Relaxed structures from a DFT study of HF adsorbed on fluorinated bixbyite Y2O3(111), with 3.1 bridging F per nm²

They can include metastable forms and reference structures, such as a clean host or a free molecule. Learned potentials proposed many of the starting structures, and made any amorphous part.

A slab (F13HO66Y48), relaxed in r2SCAN+rVV10 with the first 43 atoms held:
128
Lattice="14.9658 0 0 -7.4829 12.9608 0 0 0 26" pbc="T T F"
F 4.047 0.017 5.001
F 12.923 3.493 5
F 5.474 9.456 5.006
F 0.049 6.609 5.212
F -1.782 9.61 5.212
F 1.732 9.696 5.212
O 3.622 6.319 5.573
O -3.82 6.661 5.574
O 0.197 12.935 5.573
O 10.936 0.109 5.799
O 9.258 3.16 5.781
O 2.113 3.43 5.799
O 5.593 3.358 5.781
O 7.597 6.435 5.781
O 9.4 9.412 5.8
Y -1.974 5.538 6.064
Y 3.67 8.479 6.064
Y -1.698 11.896 6.064
Y 3.773 2.04 6.223
Y 7.346 2.067 6.154
Y 11.31 2.242 6.223
Y 9.499 5.325 6.154
Y 5.602 5.561 6.154
Y 7.366 8.671 6.223
Y 0 8.637 6.348
Y 1.764 5.469 6.401
Y -3.626 8.694 6.401
Y 1.86 11.75 6.401
Y 0.272 2.369 6.498
Y -5.563 11.536 6.499
Y 5.291 12.004 6.497
O 1.866 0.789 6.745
O 13.347 1.215 6.743
O 7.237 10.947 6.746
O 5.519 0.789 7.097
O 11.52 4.381 7.097
O -0.263 4.499 7.071
O 5.409 7.783 7.095
O 3.713 10.479 7.072
O -3.451 10.934 7.072
O -1.658 7.551 7.281
O 1.77 7.746 7.28
O -0.112 10.617 7.281
O 7.602 2.302 8.312
O 5.71 5.227 8.298
O 9.167 5.388 8.308
O 11.027 1.934 8.475
O 3.641 2.432 8.451
O 7.768 8.574 8.456
O 2.03 5.158 8.614
O -4.033 8.616 8.621
O 1.999 12.151 8.628
O 0.247 2.146 8.712
O -5.746 11.668 8.714
O 5.505 12.1 8.711
Y 2.112 0.934 9.084
Y 13.097 1.361 9.084
Y 7.239 10.652 9.091
Y 5.62 1.349 9.175
Y 10.984 4.193 9.19
Y 5.832 7.403 9.185
Y 0 4.328 9.293
Y -3.733 10.794 9.297
Y 3.741 10.786 9.285
Y 7.485 4.303 9.36
Y 3.964 4.435 9.447
Y 9.14 1.201 9.521
Y 1.868 7.294 9.511
Y 9.335 7.297 9.46
Y -2.111 7.695 9.516
Y 0.245 10.953 9.531
O -0.237 6.492 9.887
O 1.972 9.519 9.891
O -1.73 9.924 9.905
O 4.018 0.019 9.985
O 12.938 3.476 9.986
O 5.495 9.452 9.981
O 7.176 0.072 10.153
O 11.314 6.202 10.173
O 3.925 6.692 10.159
O 5.766 3.236 10.362
O 9.286 3.358 10.41
O 7.389 6.32 10.378
O 13.195 0.87 11.316
O 1.633 1.104 11.312
O 7.621 10.978 11.318
O 0.264 4.14 11.51
O 3.421 4.273 11.539
O -4.047 10.642 11.504
O 3.806 11.141 11.464
O 9.452 7.833 11.553
O 9.502 0.738 11.68
O 1.625 7.467 11.844
O -1.846 7.825 11.844
O 0.245 10.716 11.909
Y -0.229 6.26 12.121
Y 2.215 9.648 12.131
Y -1.95 10.036 12.131
Y -1.757 3.169 12.191
Y 5.638 9.853 12.188
Y -3.919 12.903 12.183
Y -7.477 12.954 12.245
Y 7.411 0.049 12.405
Y 3.634 6.422 12.39
Y -3.754 6.592 12.403
Y 11.388 0.131 12.529
Y 1.943 3.098 12.541
Y 5.413 3.359 12.511
Y 7.629 6.566 12.528
Y 9.184 9.705 12.546
Y 9.357 3.053 12.564
O 7.307 2.269 12.838
O -2.085 5.203 12.815
O 4.04 8.545 12.778
O -2.022 12.157 12.809
O 9.39 5.265 12.898
O 5.68 5.516 12.882
O 3.783 1.971 13.037
O 11.37 2.294 13.035
O 7.291 8.673 13.052
F -0.061 2.029 13.388
F 5.789 11.892 13.389
F -5.712 11.986 13.396
F 1.902 5.202 13.558
F -3.945 8.689 13.567
F 2.703 11.472 13.858
H 1.693 12.042 14.319
F 0.832 12.601 14.511

A slab (F13HO66Y48), relaxed in r2SCAN+rVV10 with the first 43 atoms held:
128
Lattice="14.9658 0 0 -7.4829 12.9608 0 0 0 26" pbc="T T F"
F 4.047 0.017 5.001
F 12.923 3.493 5
F 5.474 9.456 5.006
F 0.049 6.609 5.212
F -1.782 9.61 5.212
F 1.732 9.696 5.212
O 3.622 6.319 5.573
O -3.82 6.661 5.574
O 0.197 12.935 5.573
O 10.936 0.109 5.799
O 9.258 3.16 5.781
O 2.113 3.43 5.799
O 5.593 3.358 5.781
O 7.597 6.435 5.781
O 9.4 9.412 5.8
Y -1.974 5.538 6.064
Y 3.67 8.479 6.064
Y -1.698 11.896 6.064
Y 3.773 2.04 6.223
Y 7.346 2.067 6.154
Y 11.31 2.242 6.223
Y 9.499 5.325 6.154
Y 5.602 5.561 6.154
Y 7.366 8.671 6.223
Y 0 8.637 6.348
Y 1.764 5.469 6.401
Y -3.626 8.694 6.401
Y 1.86 11.75 6.401
Y 0.272 2.369 6.498
Y -5.563 11.536 6.499
Y 5.291 12.004 6.497
O 1.866 0.789 6.745
O 13.347 1.215 6.743
O 7.237 10.947 6.746
O 5.519 0.789 7.097
O 11.52 4.381 7.097
O -0.263 4.499 7.071
O 5.409 7.783 7.095
O 3.713 10.479 7.072
O -3.451 10.934 7.072
O -1.658 7.551 7.281
O 1.77 7.746 7.28
O -0.112 10.617 7.281
O 7.581 2.327 8.288
O 5.712 5.226 8.288
O 9.158 5.399 8.287
O 11.054 1.951 8.454
O 3.652 2.407 8.457
O 7.745 8.596 8.457
O 2.037 5.132 8.613
O -4.051 8.632 8.614
O 2.003 12.151 8.618
O 0.259 2.148 8.733
O -5.733 11.658 8.735
O 5.481 12.099 8.733
Y 2.113 0.927 9.082
Y 13.104 1.367 9.102
Y 7.223 10.661 9.109
Y 5.641 1.346 9.177
Y 10.995 4.212 9.184
Y 5.82 7.412 9.182
Y 0.01 4.346 9.339
Y 7.486 4.326 9.343
Y -3.712 10.768 9.332
Y 3.705 10.788 9.347
Y 9.16 1.248 9.414
Y 3.983 4.416 9.437
Y 9.311 7.304 9.432
Y 1.891 7.244 9.498
Y -2.151 7.676 9.482
Y 0.249 10.967 9.502
O -0.263 6.52 9.895
O 1.932 9.471 9.913
O -1.699 9.903 9.909
O 4.045 -0.001 10.012
O -2.011 3.493 10.006
O 5.458 9.466 10.014
O 11.257 6.197 10.142
O 3.966 6.645 10.144
O 7.213 0.112 10.173
O 5.806 3.219 10.364
O 9.28 3.406 10.365
O 7.377 6.334 10.362
O 13.202 0.885 11.33
O 1.672 1.052 11.341
O 7.611 10.992 11.331
O 9.607 0.882 11.494
O 3.47 4.196 11.519
O 9.415 7.872 11.507
O 0.304 4.209 11.588
O -3.911 10.649 11.618
O 3.668 11.102 11.592
O 1.719 7.261 11.746
O -2.039 7.823 11.73
O 0.256 10.83 11.781
Y -3.963 12.896 12.145
Y -1.727 3.221 12.216
Y -0.311 6.441 12.158
Y 2.03 9.441 12.168
Y 5.547 9.843 12.223
Y -1.755 9.909 12.159
Y 7.459 12.953 12.267
Y 7.757 0.041 12.358
Y 3.68 6.346 12.395
Y 11.14 6.594 12.389
Y 9.389 3.099 12.517
Y 5.472 3.3 12.507
Y 7.606 6.588 12.512
Y 11.329 0.172 12.556
Y 1.983 3.11 12.575
Y 9.171 9.7 12.555
O -2.107 5.256 12.808
O 3.967 8.507 12.816
O 7.388 2.2 12.885
O 9.346 5.282 12.876
O 5.732 5.452 12.87
O 11.378 2.348 13.038
O 3.848 1.895 13.051
O 7.256 8.692 13.052
O -1.895 12.185 13.129
F -0.02 8.623 13.264
F -0.035 2.033 13.396
F 5.735 11.901 13.405
F -5.702 11.988 13.404
F 2.269 5.037 13.73
F -4.154 8.531 13.675
F 2.004 12.419 13.729
H -1.989 12.498 14.036
